Relaxed structures: P63/mmc Na3As(0001) on F-43m TiCoSb(100)

5 cells of Na3As(0001) on 6 of TiCoSb(100), with [1-100] along [01-1]; the film is strained by −1.1% and −4.8% in the plane and +0.8% along its normal. The learned potential PET-MAD placed the film on the substrate, for up to three pairs of terminations. DFT then relaxed up to 6 Å on each side of the interface, with the rest of the substrate held and the rest of the film rigid, and the same atoms of each slab alone.

The interface (25 As, 48 Co, 75 Na, 48 Sb and 48 Ti atoms), relaxed in r2SCAN+rVV10:
244
Lattice="0 8.2583 0 -12.3875 -4.1292 0 0 0 60.48" pbc="T T F"
Co -8.257 -2.061 7.749
Co -4.128 2.069 7.749
Co 0.001 6.198 7.749
Sb -4.13 -0.203 8.787
Sb -8.261 0.21 8.781
Sb -0.003 0.21 8.781
Sb -8.259 3.927 8.787
Sb -0.001 3.927 8.787
Sb -4.132 4.339 8.781
Ti -10.13 -2.059 9.036
Ti -6.387 -2.06 9.034
Ti -10.516 2.069 9.034
Ti -6.001 2.07 9.036
Ti -2.258 2.069 9.034
Ti -1.872 6.199 9.036
Co -10.324 0.001 10.376
Co -6.195 0.002 10.376
Co -2.065 0.001 10.376
Co -10.324 4.132 10.376
Co -6.194 4.13 10.376
Co -2.065 4.131 10.376
Ti -8.258 0 11.784
Ti -4.128 0.002 11.785
Ti 0.001 0 11.784
Ti -8.257 4.132 11.785
Ti -4.128 4.13 11.784
Ti 0.001 4.131 11.785
Sb -10.322 -2.065 11.856
Sb -6.197 -2.064 11.855
Sb -10.326 2.065 11.855
Sb -6.193 2.064 11.856
Sb -2.068 2.065 11.855
Sb -2.064 6.194 11.856
Co -8.258 -2.065 13.278
Co -8.258 2.065 13.278
Co -4.129 2.065 13.278
Co 0 2.065 13.278
Co -4.129 6.194 13.278
Co 0 6.194 13.278
Ti -10.323 -2.065 14.738
Ti -6.194 -2.065 14.738
Sb -8.258 0 14.738
Sb -4.129 0 14.738
Sb 0 0 14.738
Ti -10.323 2.065 14.738
Ti -6.194 2.065 14.738
Ti -2.065 2.065 14.738
Sb -8.258 4.129 14.738
Sb -4.129 4.129 14.738
Sb 0 4.129 14.738
Ti -2.065 6.194 14.738
Co -10.323 0 16.198
Co -6.194 0 16.198
Co -2.065 0 16.198
Co -10.323 4.129 16.198
Co -6.194 4.129 16.198
Co -2.065 4.129 16.198
Sb -10.323 -2.065 17.658
Sb -6.194 -2.065 17.658
Ti -8.258 0 17.658
Ti -4.129 0 17.658
Ti 0 0 17.658
Sb -10.323 2.065 17.658
Sb -6.194 2.065 17.658
Sb -2.065 2.065 17.658
Ti -8.258 4.129 17.658
Ti -4.129 4.129 17.658
Ti 0 4.129 17.658
Sb -2.065 6.194 17.658
Co -8.258 -2.065 19.118
Co -8.258 2.065 19.118
Co -4.129 2.065 19.118
Co 0 2.065 19.118
Co -4.129 6.194 19.118
Co 0 6.194 19.118
Ti -10.323 -2.065 20.577
Ti -6.194 -2.065 20.577
Sb -8.258 0 20.577
Sb -4.129 0 20.577
Sb 0 0 20.577
Ti -10.323 2.065 20.577
Ti -6.194 2.065 20.577
Ti -2.065 2.065 20.577
Sb -8.258 4.129 20.577
Sb -4.129 4.129 20.577
Sb 0 4.129 20.577
Ti -2.065 6.194 20.577
Co -10.323 0 22.037
Co -6.194 0 22.037
Co -2.065 0 22.037
Co -10.323 4.129 22.037
Co -6.194 4.129 22.037
Co -2.065 4.129 22.037
Sb -10.323 -2.065 23.497
Sb -6.194 -2.065 23.497
Ti -8.258 0 23.497
Ti -4.129 0 23.497
Ti 0 0 23.497
Sb -10.323 2.065 23.497
Sb -6.194 2.065 23.497
Sb -2.065 2.065 23.497
Ti -8.258 4.129 23.497
Ti -4.129 4.129 23.497
Ti 0 4.129 23.497
Sb -2.065 6.194 23.497
Co -8.258 -2.065 24.957
Co -8.258 2.065 24.957
Co -4.129 2.065 24.957
Co 0 2.065 24.957
Co -4.129 6.194 24.957
Co 0 6.194 24.957
Sb -12.375 0.009 26.392
Sb -8.265 -0.012 26.398
Sb -4.129 0.006 26.394
Ti -6.211 2.062 26.426
Ti -2.047 2.062 26.43
Sb -12.381 4.118 26.4
Sb -8.271 4.139 26.391
Sb -4.129 4.121 26.361
Ti -6.186 6.195 26.435
Ti -2.073 6.196 26.436
Ti -10.34 -2.067 26.476
Ti -10.306 2.062 26.472
Co -6.198 4.136 27.827
Co -2.061 4.138 27.828
Co -10.324 -0.01 27.89
Co -6.191 -0.011 27.852
Co -2.068 -0.008 27.854
Co -10.32 4.125 27.891
Ti -4.126 4.351 29.163
Ti -4.13 -0.179 29.273
Ti -8.25 0.17 29.259
Ti -0.015 0.185 29.264
Ti -8.22 3.948 29.252
Ti -0.038 3.932 29.253
Sb -6.326 -2.079 29.408
Sb -5.995 2.068 29.367
Sb -2.271 2.073 29.379
Sb -1.924 6.182 29.41
Sb -10.234 -2.081 29.509
Sb -10.412 2.051 29.49
Co -8.046 2.024 30.749
Co -4.126 6.158 30.735
Co -0.226 2.04 30.765
Na -10.556 -0.145 31.948
Na -4.154 3.136 31.87
Na -6.95 -0.655 32.039
Na -10.046 3.936 31.954
Na -1.347 7.641 32.041
Na -6.778 4.777 32.424
Na -1.458 4.782 32.381
As -6.87 2.027 32.918
Na -4.159 0.534 32.957
As -1.48 2.048 33.005
As -4.124 6.004 33.127
As -9.032 -2.026 33.671
As -11.614 2.115 33.674
Na -11.578 -3.324 34.049
Na -9.081 0.774 34.136
Na -11.836 -0.52 34.817
Na -3.903 3.512 34.778
Na -8.845 3.599 34.828
Na -6.573 -1.258 34.944
Na -1.677 7.052 34.93
Na -6.522 1.917 36.255
Na -1.629 1.867 36.309
Na -4.12 6.118 36.442
Na -9.184 -2.078 36.488
Na -11.448 2.06 36.489
Na -11.535 -3.528 37.891
As -11.535 -0.745 37.891
As -6.58 -0.745 37.891
Na -9.057 0.601 37.891
Na -4.102 0.601 37.891
As -9.058 3.384 37.891
As -4.103 3.384 37.891
Na -6.58 4.73 37.891
Na -1.625 4.73 37.891
As -1.625 7.513 37.891
Na -9.057 -2.158 39.406
Na -11.535 1.972 39.406
Na -6.58 1.972 39.406
Na -1.625 1.972 39.406
Na -4.102 6.101 39.406
Na -11.535 -0.792 40.874
Na -6.58 -0.792 40.874
Na -9.057 3.338 40.874
Na -4.102 3.338 40.874
Na -1.625 7.467 40.874
Na -11.535 -3.55 42.39
As -9.057 -2.204 42.39
Na -9.057 0.579 42.39
Na -4.102 0.579 42.39
As -11.534 1.925 42.39
As -6.58 1.925 42.39
As -1.625 1.925 42.39
Na -6.58 4.708 42.39
Na -1.625 4.708 42.39
As -4.102 6.054 42.39
Na -11.535 -0.792 43.906
Na -6.58 -0.792 43.906
Na -9.057 3.337 43.906
Na -4.102 3.337 43.906
Na -1.625 7.467 43.906
Na -9.057 -2.158 45.373
Na -11.535 1.971 45.373
Na -6.58 1.971 45.373
Na -1.625 1.971 45.373
Na -4.102 6.101 45.373
Na -11.535 -3.528 46.89
As -11.535 -0.745 46.89
As -6.58 -0.745 46.89
Na -9.057 0.601 46.89
Na -4.102 0.601 46.89
As -9.058 3.384 46.89
As -4.103 3.384 46.89
Na -6.58 4.73 46.89
Na -1.625 4.73 46.89
As -1.625 7.513 46.89
Na -9.063 -2.166 48.403
Na -11.54 1.963 48.403
Na -6.585 1.963 48.403
Na -1.63 1.964 48.403
Na -4.108 6.093 48.403
Na -11.535 -0.808 49.854
Na -6.58 -0.808 49.854
Na -9.057 3.321 49.854
Na -4.102 3.321 49.854
Na -1.625 7.45 49.854
Na -11.533 -3.575 51.33
Na -9.055 0.554 51.33
Na -4.1 0.554 51.33
Na -6.578 4.683 51.33
Na -1.623 4.683 51.33
As -9.059 -2.232 51.405
As -11.537 1.897 51.405
As -6.582 1.897 51.405
As -1.627 1.897 51.405
As -4.104 6.026 51.405
Na -11.532 -0.8 52.859
Na -6.577 -0.8 52.859
Na -9.055 3.329 52.859
Na -4.1 3.329 52.859
Na -1.622 7.459 52.859

The strained slab of P63/mmc Na3As(0001) alone (25 As and 75 Na atoms), relaxed in r2SCAN+rVV10:
100
Lattice="0 8.2583 0 -12.3875 -4.1292 0 0 0 34.56" pbc="T T F"
Na -11.509 -0.822 6.818
Na -6.572 -0.819 6.818
Na -9.044 3.322 6.814
Na -4.105 3.318 6.809
Na -1.59 7.451 6.811
As -9.046 -2.243 8.281
Na -4.089 0.541 8.344
As -11.526 1.887 8.274
As -6.573 1.884 8.277
As -1.611 1.884 8.28
Na -1.615 4.666 8.336
As -4.095 6.013 8.273
Na -11.52 -3.591 8.382
Na -9.052 0.538 8.357
Na -6.571 4.666 8.374
Na -11.534 -0.815 9.82
Na -6.572 -0.814 9.817
Na -9.045 3.306 9.818
Na -4.083 3.304 9.814
Na -1.618 7.428 9.816
Na -9.054 -2.175 11.27
Na -1.621 1.946 11.275
Na -11.527 1.952 11.274
Na -6.567 1.953 11.273
Na -4.097 6.079 11.271
Na -11.533 -3.539 12.783
As -11.533 -0.756 12.783
As -6.578 -0.756 12.783
Na -9.055 0.59 12.783
Na -4.1 0.59 12.783
As -9.056 3.373 12.783
As -4.101 3.373 12.783
Na -6.578 4.719 12.783
Na -1.623 4.719 12.783
As -1.623 7.502 12.783
Na -9.055 -2.168 14.298
Na -11.533 1.961 14.298
Na -6.578 1.961 14.298
Na -1.623 1.961 14.298
Na -4.1 6.09 14.298
Na -11.533 -0.802 15.766
Na -6.578 -0.802 15.766
Na -9.055 3.327 15.766
Na -4.1 3.327 15.766
Na -1.623 7.456 15.766
Na -11.533 -3.561 17.282
As -9.055 -2.215 17.282
Na -9.055 0.568 17.282
Na -4.1 0.568 17.282
As -11.532 1.914 17.282
As -6.577 1.914 17.282
As -1.622 1.914 17.282
Na -6.578 4.698 17.282
Na -1.623 4.697 17.282
As -4.1 6.043 17.282
Na -11.533 -0.803 18.798
Na -6.578 -0.803 18.798
Na -9.055 3.326 18.798
Na -4.1 3.327 18.798
Na -1.623 7.456 18.798
Na -9.055 -2.169 20.266
Na -11.533 1.96 20.266
Na -6.578 1.96 20.266
Na -1.623 1.961 20.266
Na -4.1 6.09 20.266
Na -11.533 -3.539 21.782
As -11.533 -0.756 21.782
As -6.578 -0.756 21.782
Na -9.055 0.59 21.782
Na -4.1 0.59 21.782
As -9.056 3.373 21.782
As -4.101 3.373 21.782
Na -6.578 4.719 21.782
Na -1.623 4.719 21.782
As -1.623 7.502 21.782
Na -9.06 -2.177 23.295
Na -11.538 1.953 23.295
Na -6.583 1.953 23.295
Na -1.628 1.953 23.295
Na -4.106 6.082 23.295
Na -11.533 -0.819 24.746
Na -6.578 -0.819 24.746
Na -9.055 3.31 24.746
Na -4.1 3.31 24.746
Na -1.623 7.439 24.746
Na -11.53 -3.586 26.222
Na -9.053 0.543 26.222
Na -4.098 0.543 26.222
Na -6.576 4.672 26.222
Na -1.621 4.672 26.222
As -9.057 -2.243 26.297
As -11.535 1.886 26.297
As -6.58 1.886 26.297
As -1.625 1.886 26.297
As -4.102 6.015 26.297
Na -11.53 -0.811 27.751
Na -6.575 -0.811 27.751
Na -9.053 3.318 27.751
Na -4.098 3.319 27.751
Na -1.62 7.448 27.751
